Relaxed structures from a DFT study of C on O's site next to interstitial H in Ga2O3 (C2/m); at a 3-fold site of O

They can include metastable forms, forms that only their symmetry keeps from distorting, and reference structures, such as a clean host or a free molecule. Many lattices were held, and may come from another functional. Learned potentials proposed many of the starting structures, and made any amorphous part.

A supercell with the defect (1 C, 32 Ga, 1 H and 47 O atoms, charge -1), relaxed in r2SCAN:
81
Lattice="-7.5171 -1.5199 5.6388 -6.1283 7.5996 -0.0022 -4.7395 -7.5996 -5.6432" pbc="T T T"
O -8.824 -3.051 -5.317
Ga -6.965 -6.081 -4.579
Ga -6.936 -3.051 -4.606
O -11.146 -1.536 -4.255
O -5.041 -6.076 -4.245
Ga -4.049 -4.552 -3.964
Ga -10.133 -3.048 -3.989
Ga -10.175 0 -3.988
O -7.327 -1.534 -3.452
O -7.308 -7.611 -3.412
O -7.312 -4.55 -3.415
O -9.711 -6.069 -2.18
O -9.674 -3.037 -2.208
O -3.542 -1.589 -2.211
O -9.66 -0.002 -2.23
O -9.678 3.026 -2.201
Ga -6.833 -4.568 -1.653
Ga -12.966 -3.026 -1.673
Ga -6.842 -1.535 -1.68
Ga -12.959 0 -1.652
Ga -6.825 1.51 -1.669
O -11.956 -4.534 -1.372
O -5.837 -3.048 -1.375
O -11.949 -1.517 -1.403
O -5.858 -0.023 -1.381
O -11.951 1.517 -1.399
O -5.862 3.045 -1.375
Ga -10.059 -7.596 -1.05
Ga -10.044 -1.512 -1.058
Ga -3.905 0.005 -1.095
Ga -10.041 1.506 -1.053
Ga -10.055 -4.542 -1.038
Ga -3.927 -3.054 -1.036
O -8.176 -4.553 -0.358
O -14.301 -3.031 -0.373
O -8.161 -1.53 -0.36
O -14.309 0.002 -0.365
O -8.155 1.518 -0.355
O -14.227 -6.041 -0.296
O -1.97 -0.041 -0.285
O -8.164 4.551 -0.344
O -16.36 -1.518 0.338
O -4.09 -1.517 0.337
O -10.215 -0.001 0.299
O -10.233 -6.075 0.364
O -10.219 -3.029 0.354
O -4.081 1.517 0.45
O -10.217 3.028 0.353
Ga -8.322 -3.042 1.039
Ga -14.475 -1.529 1.033
Ga -8.329 0.002 1.035
Ga -14.479 1.519 1.044
Ga -8.319 3.049 1.04
Ga -8.324 6.087 1.049
O -12.582 -1.538 1.286
O -12.584 1.533 1.281
O -12.547 -4.545 1.389
O -6.413 -3.046 1.354
O -6.425 0 1.374
O -6.417 3.049 1.388
Ga -5.422 -1.519 1.644
Ga -11.574 -0.001 1.64
Ga -11.555 -3.017 1.669
Ga -5.431 1.52 1.686
Ga -11.564 3.018 1.655
O -8.7 -4.556 2.199
O -8.633 -1.533 2.198
O -14.829 -0.007 2.196
O -8.628 1.539 2.202
O -8.7 4.568 2.199
H -9.871 0.005 3.308
C -10.948 -0.005 3.414
O -11.067 3.096 3.412
O -11.091 6.095 3.422
Ga -8.214 -1.53 3.994
Ga -8.207 1.539 3.997
Ga -14.366 3.038 3.973
O -7.226 0.003 4.272
O -13.35 4.547 4.259
Ga -11.427 1.508 4.537
Ga -11.441 4.564 4.576

A supercell with the defect (1 C, 32 Ga, 1 H and 47 O atoms, charge -1), relaxed in HSE06:
81
Lattice="-7.5171 -1.5199 5.6388 -6.1283 7.5996 -0.0022 -4.7395 -7.5996 -5.6432" pbc="T T T"
O -8.823 -3.051 -5.308
Ga -6.964 -6.082 -4.576
Ga -6.933 -3.055 -4.605
O -11.139 -1.536 -4.26
O -5.035 -6.078 -4.25
Ga -4.055 -4.554 -3.968
Ga -10.139 -3.048 -3.993
Ga -10.179 -0.001 -3.991
O -7.302 -1.536 -3.45
O -7.284 -7.613 -3.41
O -7.288 -4.551 -3.412
O -9.735 -6.068 -2.181
O -9.696 -3.036 -2.211
O -3.568 -1.59 -2.214
O -9.682 -0.002 -2.232
O -9.704 3.024 -2.203
Ga -12.959 -3.026 -1.67
Ga -6.837 -1.536 -1.677
Ga -12.953 -0.001 -1.65
Ga -6.82 1.51 -1.666
Ga -6.828 -4.567 -1.65
O -11.96 -4.535 -1.37
O -5.843 -3.049 -1.369
O -11.954 -1.517 -1.399
O -5.865 -0.023 -1.377
O -11.958 1.516 -1.393
O -5.868 3.044 -1.372
Ga -10.061 -7.596 -1.052
Ga -10.046 -1.511 -1.06
Ga -3.908 0.002 -1.099
Ga -10.045 1.504 -1.054
Ga -10.056 -4.542 -1.04
Ga -3.929 -3.055 -1.04
O -8.178 -4.552 -0.367
O -14.303 -3.029 -0.383
O -8.164 -1.53 -0.369
O -14.31 0.002 -0.376
O -8.158 1.518 -0.364
O -8.166 4.548 -0.355
O -14.227 -6.037 -0.303
O -1.97 -0.045 -0.292
O -16.356 -1.518 0.347
O -4.088 -1.518 0.345
O -10.214 -0.001 0.304
O -10.229 -6.076 0.375
O -10.217 -3.03 0.362
O -10.215 3.03 0.362
O -4.077 1.516 0.466
Ga -8.321 -3.04 1.042
Ga -14.469 -1.53 1.034
Ga -8.328 0.004 1.037
Ga -14.475 1.52 1.046
Ga -8.318 3.049 1.043
Ga -8.32 6.088 1.048
O -12.576 -1.538 1.284
O -12.579 1.535 1.28
O -12.541 -4.548 1.383
O -6.41 -3.042 1.351
O -6.42 0.002 1.371
O -6.412 3.049 1.383
Ga -5.428 -1.517 1.64
Ga -11.578 0 1.638
Ga -11.562 -3.019 1.665
Ga -5.435 1.521 1.685
Ga -11.57 3.022 1.651
O -8.677 -4.555 2.202
O -8.618 -1.53 2.201
O -14.804 -0.008 2.197
O -8.612 1.538 2.205
O -8.676 4.568 2.201
H -9.88 0.004 3.306
C -10.956 -0.005 3.415
O -11.093 3.099 3.409
O -11.114 6.096 3.419
Ga -8.21 -1.528 3.996
Ga -8.202 1.539 4
Ga -14.358 3.037 3.976
O -7.231 0.003 4.278
O -13.356 4.549 4.263
Ga -11.428 1.511 4.534
Ga -11.443 4.566 4.573

A supercell with the defect (1 C, 32 Ga, 1 H and 47 O atoms, charge -1), relaxed in PBEsol:
81
Lattice="-7.5171 -1.5199 5.6388 -6.1283 7.5996 -0.0022 -4.7395 -7.5996 -5.6432" pbc="T T T"
O -8.825 -3.053 -5.32
Ga -6.966 -6.082 -4.576
Ga -6.935 -3.052 -4.603
O -11.142 -1.537 -4.255
O -5.039 -6.077 -4.245
Ga -4.05 -4.553 -3.963
Ga -10.132 -3.048 -3.989
Ga -10.175 0 -3.987
O -7.334 -1.535 -3.452
O -7.315 -7.612 -3.413
O -7.319 -4.551 -3.415
O -9.705 -6.068 -2.178
O -9.667 -3.036 -2.208
O -3.536 -1.588 -2.212
O -9.654 -0.002 -2.23
O -9.673 3.025 -2.201
Ga -6.833 -4.566 -1.654
Ga -12.965 -3.025 -1.674
Ga -6.843 -1.534 -1.681
Ga -12.959 0 -1.654
Ga -6.826 1.51 -1.67
O -11.958 -4.533 -1.372
O -5.84 -3.048 -1.376
O -11.952 -1.517 -1.405
O -5.861 -0.023 -1.383
O -11.955 1.517 -1.401
O -5.864 3.043 -1.375
Ga -10.059 -7.596 -1.053
Ga -10.045 -1.512 -1.06
Ga -3.905 0.005 -1.099
Ga -10.043 1.506 -1.055
Ga -10.055 -4.542 -1.04
Ga -3.928 -3.054 -1.04
O -8.176 -4.552 -0.356
O -14.301 -3.032 -0.372
O -8.161 -1.529 -0.358
O -14.308 0.002 -0.364
O -8.155 1.519 -0.353
O -14.226 -6.042 -0.294
O -1.969 -0.041 -0.283
O -8.164 4.551 -0.343
O -16.36 -1.519 0.337
O -4.09 -1.515 0.334
O -10.217 -0.001 0.298
O -10.233 -6.075 0.364
O -10.22 -3.028 0.354
O -4.083 1.517 0.449
O -10.218 3.029 0.352
Ga -8.322 -3.041 1.043
Ga -14.473 -1.53 1.036
Ga -8.328 0.003 1.037
Ga -14.478 1.52 1.047
Ga -8.319 3.049 1.044
Ga -8.322 6.087 1.051
O -12.579 -1.537 1.285
O -12.582 1.533 1.28
O -12.545 -4.546 1.391
O -6.411 -3.044 1.356
O -6.422 0.002 1.376
O -6.415 3.049 1.391
Ga -5.422 -1.517 1.644
Ga -11.575 -0.001 1.642
Ga -11.557 -3.018 1.67
Ga -5.43 1.521 1.689
Ga -11.566 3.02 1.656
O -8.706 -4.556 2.2
O -8.641 -1.53 2.2
O -14.835 -0.008 2.196
O -8.635 1.538 2.204
O -8.707 4.568 2.199
H -9.856 0.006 3.297
C -10.946 -0.005 3.415
O -11.062 3.095 3.411
O -11.086 6.095 3.421
Ga -8.212 -1.529 3.995
Ga -8.205 1.539 3.998
Ga -14.365 3.036 3.972
O -7.226 0.003 4.272
O -13.352 4.546 4.257
Ga -11.426 1.507 4.534
Ga -11.442 4.564 4.571

A supercell with the defect (1 C, 32 Ga, 1 H and 47 O atoms, charge -1), relaxed in RPBE:
81
Lattice="-7.5171 -1.5199 5.6388 -6.1283 7.5996 -0.0022 -4.7395 -7.5996 -5.6432" pbc="T T T"
O -8.835 -3.055 -5.334
Ga -6.976 -6.081 -4.572
Ga -6.944 -3.05 -4.596
O -5.048 -6.075 -4.229
O -11.15 -1.536 -4.241
Ga -4.045 -4.551 -3.96
Ga -10.124 -3.048 -3.987
Ga -10.17 0.001 -3.982
O -7.365 -7.61 -3.407
O -7.37 -4.549 -3.411
O -7.385 -1.535 -3.446
O -9.655 -6.068 -2.187
O -9.622 -3.036 -2.213
O -3.481 -1.587 -2.216
O -9.607 -0.002 -2.234
O -9.623 3.027 -2.207
Ga -6.839 -4.566 -1.659
Ga -12.973 -3.025 -1.676
Ga -6.85 -1.535 -1.685
Ga -12.965 0.002 -1.656
Ga -6.829 1.509 -1.672
O -11.951 -4.532 -1.383
O -5.831 -3.047 -1.391
O -11.945 -1.516 -1.42
O -5.853 -0.025 -1.397
O -11.946 1.518 -1.415
O -5.857 3.044 -1.388
Ga -10.051 -7.597 -1.061
Ga -10.038 -1.512 -1.066
Ga -3.897 0.009 -1.106
Ga -10.033 1.507 -1.062
Ga -10.047 -4.542 -1.048
Ga -3.919 -3.052 -1.047
O -14.292 -3.033 -0.358
O -14.3 0.002 -0.352
O -14.217 -6.046 -0.284
O -8.165 -4.553 -0.346
O -8.151 -1.529 -0.346
O -1.96 -0.036 -0.273
O -8.144 1.519 -0.342
O -8.153 4.553 -0.33
O -10.246 -6.075 0.35
O -10.229 -3.027 0.343
O -16.372 -1.52 0.325
O -4.099 -1.513 0.321
O -10.227 -0.001 0.292
O -10.227 3.028 0.34
O -4.097 1.516 0.43
Ga -8.328 -3.044 1.049
Ga -14.485 -1.529 1.045
Ga -8.338 0.002 1.045
Ga -14.488 1.518 1.054
Ga -8.327 3.051 1.05
Ga -8.331 6.088 1.06
O -12.587 -1.537 1.296
O -12.589 1.533 1.291
O -12.553 -4.542 1.408
O -6.415 -3.047 1.368
O -6.43 -0.001 1.389
O -6.423 3.051 1.404
Ga -5.415 -1.519 1.646
Ga -11.572 -0.001 1.649
Ga -11.548 -3.014 1.676
Ga -5.427 1.52 1.69
Ga -11.557 3.016 1.661
O -8.753 -4.558 2.203
O -8.682 -1.536 2.205
O -14.883 -0.008 2.202
O -8.676 1.541 2.208
O -8.755 4.569 2.205
H -9.846 0.005 3.3
C -10.924 -0.006 3.412
O -11.006 3.093 3.405
O -11.038 6.094 3.416
Ga -8.216 -1.532 3.993
Ga -8.21 1.54 3.996
Ga -14.374 3.035 3.968
O -13.344 4.543 4.243
O -7.219 0.002 4.258
Ga -11.418 1.502 4.527
Ga -11.433 4.561 4.564
